Relaxed structures: Pm-3m Ti3AlC(100) on Fm-3m TaC(100)

5 cells of Ti3AlC(100) on 9 of TaC(100), with [02-1] along [011]; the film is strained by +1.5% and +1.5% in the plane and −0.8% along its normal. The learned potential PET-MAD placed the film on the substrate, for up to three pairs of terminations. DFT then relaxed up to 6 Å on each side of the interface, with the rest of the substrate held and the rest of the film rigid, and the same atoms of each slab alone.

The interface (15 Al, 69 C, 54 Ta and 45 Ti atoms), relaxed in r2SCAN+rVV10:
183
Lattice="9.4512 0 0 0 9.4512 0 0 0 38.4" pbc="T T F"
C 0.004 0.003 7.368
C 3.154 0.003 7.368
C 6.304 0.003 7.368
C 0.004 3.153 7.368
C 3.154 3.153 7.368
C 6.304 3.153 7.368
C 0.004 6.303 7.368
C 3.154 6.303 7.368
C 6.304 6.303 7.368
Ta 1.579 1.579 7.59
Ta 4.73 1.579 7.59
Ta 7.88 1.579 7.59
Ta 1.579 4.73 7.59
Ta 4.73 4.73 7.59
Ta 7.88 4.73 7.59
Ta 1.579 7.88 7.59
Ta 4.73 7.88 7.59
Ta 7.88 7.88 7.59
C 1.576 1.576 9.648
C 4.726 1.576 9.648
C 7.877 1.576 9.648
C 1.576 4.726 9.648
C 4.726 4.726 9.648
C 7.877 4.726 9.648
C 1.576 7.876 9.648
C 4.726 7.876 9.648
C 7.877 7.876 9.648
Ta 0 0 9.727
Ta 3.151 0 9.727
Ta 6.301 0 9.727
Ta 0 3.15 9.727
Ta 3.151 3.15 9.727
Ta 6.301 3.15 9.727
Ta 0 6.301 9.727
Ta 3.151 6.301 9.727
Ta 6.301 6.301 9.727
C 0 0 11.899
C 3.15 0 11.899
C 6.301 0 11.899
Ta 1.575 1.575 11.899
Ta 4.726 1.575 11.899
Ta 7.876 1.575 11.899
C 0 3.15 11.899
C 3.15 3.15 11.899
C 6.301 3.15 11.899
Ta 1.575 4.726 11.899
Ta 4.726 4.726 11.899
Ta 7.876 4.726 11.899
C 0 6.301 11.899
C 3.15 6.301 11.899
C 6.301 6.301 11.899
Ta 1.575 7.876 11.899
Ta 4.726 7.876 11.899
Ta 7.876 7.876 11.899
Ta 6.308 0.009 14.126
C 1.575 1.576 14.11
C 4.725 1.576 14.12
C 7.877 1.573 14.12
Ta 6.292 3.141 14.125
Ta 3.157 3.155 14.145
Ta 9.444 3.156 14.145
C 1.574 4.724 14.12
C 4.723 4.733 14.109
C 7.869 4.724 14.109
Ta 0.01 6.293 14.125
Ta 3.139 6.309 14.126
Ta 6.301 6.301 14.121
C 1.577 7.877 14.12
C 4.732 7.877 14.109
C 7.877 7.869 14.109
Ta 3.155 9.446 14.144
Ta 9.446 9.446 14.145
C 6.314 0.015 16.331
Ta 1.576 1.574 16.268
C 6.288 3.134 16.331
C 3.154 3.171 16.301
C 9.431 3.154 16.301
Ta 4.716 4.746 16.337
Ta 7.854 4.714 16.337
C 0.016 6.287 16.331
C 3.135 6.313 16.331
C 6.301 6.301 16.333
Ta 4.748 7.887 16.337
Ta 7.888 7.852 16.337
C 3.171 9.447 16.3
C 9.447 9.431 16.3
Ta 4.705 1.593 16.369
Ta 7.896 1.557 16.369
Ta 1.557 4.706 16.369
Ta 1.593 7.896 16.369
Ta 3.245 0.097 18.421
Ta 9.359 3.051 18.421
Ta 3.053 3.244 18.421
Ta 0.098 9.357 18.421
Ta 6.1 3.214 18.531
Ta 9.387 6.098 18.531
Ta 6.301 6.3 18.46
Ta 3.215 6.501 18.53
Ta 6.503 9.386 18.53
C 7.788 4.607 18.562
C 4.609 4.814 18.562
C 7.994 7.787 18.562
C 4.815 7.993 18.562
C 4.732 1.576 18.802
C 7.87 1.573 18.803
C 1.575 4.731 18.802
C 1.577 7.869 18.802
C 1.575 1.575 19.562
Ti 8.926 1.115 20.74
Ti 3.679 2.033 20.74
Ti 1.117 3.676 20.74
Ti 7.531 4.418 20.677
Ti 4.423 5.072 20.677
Ti 8.183 7.528 20.678
Ti 5.074 8.18 20.678
Ti 2.035 8.922 20.74
Ti 6.303 1.574 20.867
C 5.615 3.452 20.853
C 9.149 5.613 20.854
Ti 1.577 6.298 20.868
C 3.454 6.987 20.854
C 6.989 9.147 20.854
C 1.577 1.574 21.01
Ti 5.402 3.409 22.905
Ti 9.192 5.397 22.905
Al 6.302 6.299 22.887
Ti 3.414 7.2 22.905
Ti 7.204 9.188 22.905
Al 4.401 0.567 22.96
Ti 1.577 1.573 22.965
Al 8.204 2.58 22.96
Al 2.584 4.397 22.959
Al 0.57 8.2 22.96
Ti 9.13 0.641 25.013
C 1.577 1.573 25.008
Ti 6.303 1.573 25.006
Ti 3.475 2.504 25.013
Ti 0.646 3.471 25.013
C 5.363 3.457 24.982
Ti 7.251 4.421 24.983
Ti 4.426 5.35 24.983
C 9.145 5.36 24.982
Ti 1.577 6.298 25.006
C 3.46 7.238 24.982
Ti 8.18 7.247 24.983
Ti 5.354 8.175 24.983
Ti 2.509 9.126 25.013
C 7.242 9.141 24.982
Al 4.412 0.629 27.058
Ti 1.578 1.572 27.06
Al 8.192 2.519 27.058
Ti 5.359 3.462 27.06
Al 2.522 4.409 27.058
Ti 9.139 5.353 27.06
Al 6.302 6.299 27.058
Ti 3.469 7.243 27.06
Al 0.631 8.19 27.058
Ti 7.249 9.133 27.06
Ti 9.138 0.626 29.105
C 1.577 1.573 29.122
Ti 6.304 1.574 29.102
Ti 3.468 2.516 29.105
Ti 0.633 3.464 29.102
C 5.357 3.463 29.122
Ti 7.248 4.407 29.105
Ti 4.414 5.354 29.102
C 9.138 5.353 29.122
Ti 1.577 6.297 29.105
C 3.467 7.244 29.122
Ti 8.194 7.244 29.102
Ti 5.358 8.187 29.105
Ti 2.523 9.135 29.102
C 7.248 9.134 29.122
Al 4.414 0.631 31.011
Al 8.194 2.521 31.011
Al 2.524 4.411 31.011
Al 6.304 6.301 31.011
Al 0.633 8.191 31.011
Ti 1.575 1.573 31.112
Ti 5.356 3.463 31.112
Ti 9.136 5.353 31.112
Ti 3.465 7.243 31.112
Ti 7.246 9.133 31.112

The strained slab of Pm-3m Ti3AlC(100) alone (15 Al, 15 C and 45 Ti atoms), relaxed in r2SCAN+rVV10:
75
Lattice="9.4512 0 0 0 9.4512 0 0 0 24" pbc="T T F"
C 1.579 1.569 6.761
C 5.36 3.46 6.761
C 9.14 5.35 6.761
C 3.469 7.24 6.761
C 7.25 9.13 6.761
Ti 9.14 0.624 7.057
Ti 6.305 1.569 7.057
Ti 3.469 2.515 7.057
Ti 0.634 3.46 7.056
Ti 7.25 4.405 7.056
Ti 4.415 5.35 7.056
Ti 1.579 6.295 7.057
Ti 8.195 7.24 7.056
Ti 5.36 8.185 7.056
Ti 2.524 9.13 7.057
Al 4.415 0.625 8.96
Ti 1.579 1.569 8.971
Al 8.195 2.515 8.96
Ti 5.36 3.46 8.971
Al 2.524 4.405 8.96
Ti 9.14 5.35 8.971
Al 6.305 6.295 8.96
Ti 3.47 7.24 8.971
Al 0.634 8.185 8.96
Ti 7.25 9.13 8.971
Ti 9.14 0.624 11.04
C 1.579 1.57 11.036
Ti 6.305 1.569 11.04
Ti 3.47 2.515 11.04
Ti 0.634 3.46 11.04
C 5.36 3.46 11.036
Ti 7.25 4.405 11.04
Ti 4.415 5.35 11.04
C 9.14 5.35 11.036
Ti 1.579 6.295 11.04
C 3.469 7.24 11.036
Ti 8.195 7.24 11.04
Ti 5.36 8.185 11.04
Ti 2.525 9.13 11.04
C 7.25 9.13 11.036
Al 4.414 0.625 13.104
Ti 1.58 1.569 13.106
Al 8.194 2.515 13.104
Ti 5.361 3.459 13.106
Al 2.524 4.405 13.104
Ti 9.141 5.349 13.106
Al 6.304 6.296 13.104
Ti 3.47 7.239 13.106
Al 0.633 8.186 13.104
Ti 7.251 9.13 13.106
Ti 6.306 1.57 15.149
Ti 0.635 3.461 15.149
Ti 4.416 5.351 15.149
Ti 8.196 7.241 15.149
Ti 2.526 9.131 15.149
Ti 9.14 0.623 15.151
C 1.579 1.569 15.169
Ti 3.47 2.513 15.151
C 5.359 3.46 15.169
Ti 7.25 4.403 15.151
C 9.14 5.35 15.169
Ti 1.579 6.293 15.151
C 3.469 7.24 15.169
Ti 5.36 8.184 15.151
C 7.25 9.13 15.169
Al 4.416 0.627 17.058
Al 8.196 2.517 17.058
Al 2.526 4.408 17.058
Al 6.306 6.298 17.058
Al 0.635 8.188 17.058
Ti 1.577 1.569 17.159
Ti 5.358 3.459 17.159
Ti 9.138 5.349 17.159
Ti 3.467 7.24 17.159
Ti 7.248 9.13 17.159

The interface (15 Al, 69 C, 54 Ta and 45 Ti atoms), relaxed in r2SCAN+rVV10:
183
Lattice="9.4512 0 0 0 9.4512 0 0 0 38.4" pbc="T T F"
C 0.004 0.003 7.338
C 3.154 0.003 7.338
C 6.304 0.003 7.338
C 0.004 3.153 7.338
C 3.154 3.153 7.338
C 6.304 3.153 7.338
C 0.004 6.303 7.338
C 3.154 6.303 7.338
C 6.304 6.303 7.338
Ta 1.579 1.579 7.56
Ta 4.73 1.579 7.56
Ta 7.88 1.579 7.56
Ta 1.579 4.73 7.56
Ta 4.73 4.73 7.56
Ta 7.88 4.73 7.56
Ta 1.579 7.88 7.56
Ta 4.73 7.88 7.56
Ta 7.88 7.88 7.56
C 1.576 1.576 9.618
C 4.726 1.576 9.618
C 7.877 1.576 9.618
C 1.576 4.726 9.618
C 4.726 4.726 9.618
C 7.877 4.726 9.618
C 1.576 7.876 9.618
C 4.726 7.876 9.618
C 7.877 7.876 9.618
Ta 0 0 9.697
Ta 3.151 0 9.697
Ta 6.301 0 9.697
Ta 0 3.15 9.697
Ta 3.151 3.15 9.697
Ta 6.301 3.15 9.697
Ta 0 6.301 9.697
Ta 3.151 6.301 9.697
Ta 6.301 6.301 9.697
C 0 0 11.869
C 3.15 0 11.869
C 6.301 0 11.869
Ta 1.575 1.575 11.869
Ta 4.726 1.575 11.869
Ta 7.876 1.575 11.869
C 0 3.15 11.869
C 3.15 3.15 11.869
C 6.301 3.15 11.869
Ta 1.575 4.726 11.869
Ta 4.726 4.726 11.869
Ta 7.876 4.726 11.869
C 0 6.301 11.869
C 3.15 6.301 11.869
C 6.301 6.301 11.869
Ta 1.575 7.876 11.869
Ta 4.726 7.876 11.869
Ta 7.876 7.876 11.869
Ta 6.302 0.006 14.114
C 1.581 1.572 14.078
C 4.729 1.581 14.078
C 7.877 1.57 14.071
Ta 9.441 3.15 14.113
Ta 3.149 3.151 14.103
Ta 6.31 3.152 14.113
C 1.571 4.72 14.078
C 4.719 4.729 14.078
C 7.875 4.731 14.071
Ta 3.148 6.311 14.114
Ta 6.295 6.304 14.114
Ta 9.447 6.296 14.115
C 1.569 7.875 14.071
C 4.731 7.877 14.071
C 7.876 7.876 14.065
Ta 0.005 9.448 14.115
Ta 3.152 9.441 14.113
C 0.01 0.013 16.301
C 6.289 0.009 16.301
Ta 7.869 1.538 16.277
Ta 1.616 1.591 16.317
Ta 4.711 1.615 16.316
C 9.446 3.141 16.287
C 3.15 3.15 16.331
C 6.306 3.16 16.286
Ta 1.59 4.687 16.317
Ta 4.686 4.708 16.317
Ta 7.882 4.762 16.277
C 0.012 6.29 16.302
C 3.143 6.306 16.287
C 6.29 6.289 16.302
Ta 1.538 7.88 16.277
Ta 4.762 7.872 16.276
Ta 7.878 7.875 16.297
C 3.159 9.446 16.286
Ta 6.322 0.02 18.406
Ta 9.41 3.089 18.375
Ta 6.341 3.211 18.375
Ta 3.09 6.341 18.375
Ta 6.281 6.322 18.407
Ta 9.43 6.28 18.407
Ta 0.021 9.43 18.406
Ta 3.213 9.41 18.375
Ta 3.152 3.15 18.518
C 1.609 1.515 18.631
C 4.786 1.608 18.631
C 1.516 4.691 18.631
C 4.692 4.785 18.631
C 7.876 7.876 18.587
C 7.888 1.58 18.658
C 7.864 4.72 18.656
C 1.581 7.864 18.657
C 4.721 7.887 18.656
Ti 2.022 0.862 20.72
Ti 5.443 2.015 20.719
Ti 0.87 4.278 20.72
Ti 4.284 5.435 20.719
Ti 7.879 7.879 20.682
Al 8.578 1.411 20.756
Al 7.183 4.886 20.753
Al 1.416 7.177 20.754
Al 4.891 8.57 20.754
Al 3.155 3.147 21.35
Ti 6.836 0.251 22.723
Ti 8.926 6.046 22.718
Ti 6.052 6.828 22.718
Ti 0.257 8.919 22.721
C 2.178 0.319 22.784
C 5.984 2.171 22.784
Ti 7.88 3.15 22.753
C 0.326 4.125 22.784
C 4.132 5.977 22.784
Ti 3.154 7.873 22.753
C 7.88 7.873 22.776
Ti 4.079 1.184 22.926
Ti 1.191 2.225 22.926
Ti 5.119 4.072 22.925
Ti 2.232 5.111 22.926
Ti 7.881 7.872 24.843
Ti 2.163 0.252 24.863
Al 8.808 1.245 24.875
Ti 6.051 2.157 24.863
Al 3.155 3.148 24.892
Ti 0.259 4.141 24.863
Al 6.953 5.051 24.875
Ti 4.148 6.043 24.863
Al 1.252 6.946 24.875
Al 5.058 8.801 24.875
C 2.209 0.314 26.932
Ti 6.936 0.315 26.92
Ti 4.099 1.255 26.921
Ti 1.265 2.205 26.92
C 5.989 2.204 26.932
Ti 7.88 3.146 26.921
C 0.319 4.094 26.932
Ti 5.046 4.095 26.92
Ti 2.209 5.036 26.921
C 4.099 5.984 26.932
Ti 8.826 5.985 26.92
Ti 5.99 6.926 26.921
Ti 3.155 7.875 26.92
C 7.879 7.875 26.932
Ti 0.319 8.816 26.921
Ti 2.209 0.313 28.968
Al 8.826 1.259 28.994
Ti 5.989 2.203 28.968
Al 3.155 3.15 28.994
Ti 0.318 4.093 28.968
Al 6.936 5.04 28.994
Ti 4.099 5.983 28.968
Al 1.265 6.93 28.994
Ti 7.879 7.874 28.968
Al 5.045 8.82 28.994
Ti 6.935 0.311 30.863
Ti 4.101 1.258 30.862
Ti 1.264 2.201 30.863
Ti 7.881 3.148 30.862
Ti 5.045 4.091 30.863
Ti 2.211 5.038 30.862
Ti 8.825 5.982 30.863
Ti 5.991 6.929 30.862
Ti 3.155 7.872 30.863
Ti 0.32 8.819 30.862
C 2.211 0.314 31.146
C 5.991 2.204 31.146
C 0.321 4.094 31.146
C 4.101 5.984 31.146
C 7.882 7.875 31.146

The strained slab of Pm-3m Ti3AlC(100) alone (15 Al, 15 C and 45 Ti atoms), relaxed in r2SCAN+rVV10:
75
Lattice="9.4512 0 0 0 9.4512 0 0 0 24" pbc="T T F"
Ti 2.213 0.309 6.787
Ti 5.993 2.199 6.787
Ti 0.323 4.09 6.787
Ti 4.103 5.979 6.787
Ti 7.883 7.87 6.787
Al 8.828 1.254 6.913
Al 3.158 3.144 6.913
Al 6.938 5.035 6.913
Al 1.268 6.925 6.913
Al 5.048 8.815 6.913
C 2.212 0.309 8.811
Ti 6.938 0.309 8.83
Ti 4.103 1.254 8.83
Ti 1.268 2.199 8.83
C 5.993 2.199 8.811
Ti 7.883 3.144 8.83
C 0.322 4.089 8.811
Ti 5.048 4.09 8.83
Ti 2.212 5.034 8.83
C 4.103 5.98 8.811
Ti 8.828 5.98 8.83
Ti 5.993 6.925 8.83
Ti 3.158 7.87 8.83
C 7.883 7.87 8.811
Ti 0.322 8.815 8.83
Ti 2.212 0.309 10.871
Al 8.828 1.254 10.887
Ti 5.993 2.199 10.871
Al 3.158 3.144 10.887
Ti 0.323 4.089 10.871
Al 6.938 5.035 10.887
Ti 4.103 5.979 10.871
Al 1.267 6.925 10.887
Ti 7.884 7.87 10.871
Al 5.048 8.815 10.887
C 2.211 0.31 12.947
Ti 6.939 0.311 12.934
Ti 4.102 1.252 12.935
Ti 1.268 2.201 12.934
C 5.992 2.2 12.947
Ti 7.883 3.142 12.935
C 0.321 4.09 12.947
Ti 5.048 4.091 12.934
Ti 2.212 5.032 12.935
C 4.102 5.981 12.947
Ti 8.829 5.981 12.934
Ti 5.992 6.922 12.935
Ti 3.158 7.872 12.934
C 7.882 7.871 12.947
Ti 0.322 8.812 12.935
Ti 2.211 0.309 14.983
Al 8.828 1.256 15.008
Ti 5.992 2.199 14.983
Al 3.158 3.146 15.008
Ti 0.321 4.089 14.983
Al 6.938 5.036 15.008
Ti 4.101 5.979 14.983
Al 1.267 6.926 15.008
Ti 7.882 7.87 14.983
Al 5.048 8.816 15.008
Ti 6.938 0.307 16.878
Ti 4.103 1.254 16.877
Ti 1.267 2.197 16.878
Ti 7.884 3.144 16.877
Ti 5.048 4.088 16.878
Ti 2.213 5.035 16.877
Ti 8.828 5.978 16.878
Ti 5.994 6.925 16.877
Ti 3.157 7.868 16.878
Ti 0.323 8.815 16.877
C 2.213 0.31 17.16
C 5.994 2.2 17.16
C 0.323 4.09 17.16
C 4.104 5.981 17.16
C 7.884 7.871 17.16
